Relaxed crystal structures

NaMnP (Pnma), relaxed in r2SCAN+rVV10:
{"group": "Pnma", "cell": {"a": 7.108, "b": 4.102, "c": 7.255}, "sites": [["Mn", "4c", 0.3636, 0.25, 0.0668], ["Na", "4c", 0.4881, 0.25, 0.6628], ["P", "4c", 0.2051, 0.25, 0.3827]]}

MnCuP (P4/nmm), relaxed in r2SCAN+rVV10:
{"group": "P4/nmm", "origin": 2, "cell": {"a": 3.595, "c": 6.081}, "sites": [["Mn", "2c", 0.25, 0.25, 0.355], ["Cu", "2a", 0.75, 0.25, 0], ["P", "2c", 0.25, 0.25, 0.7367]]}

KTcP (P4/nmm), relaxed in r2SCAN+rVV10:
{"group": "P4/nmm", "origin": 2, "cell": {"a": 3.934, "c": 10.407}, "sites": [["K", "2c", 0.25, 0.25, 0.2916], ["Tc", "2a", 0.75, 0.25, 0], ["P", "2c", 0.25, 0.25, 0.8713]]}

CaCrP (P4/nmm), relaxed in r2SCAN+rVV10:
{"group": "P4/nmm", "origin": 2, "cell": {"a": 4.059, "c": 6.921}, "sites": [["Ca", "2c", 0.25, 0.25, 0.3362], ["Cr", "2a", 0.75, 0.25, 0], ["P", "2c", 0.25, 0.25, 0.7768]]}
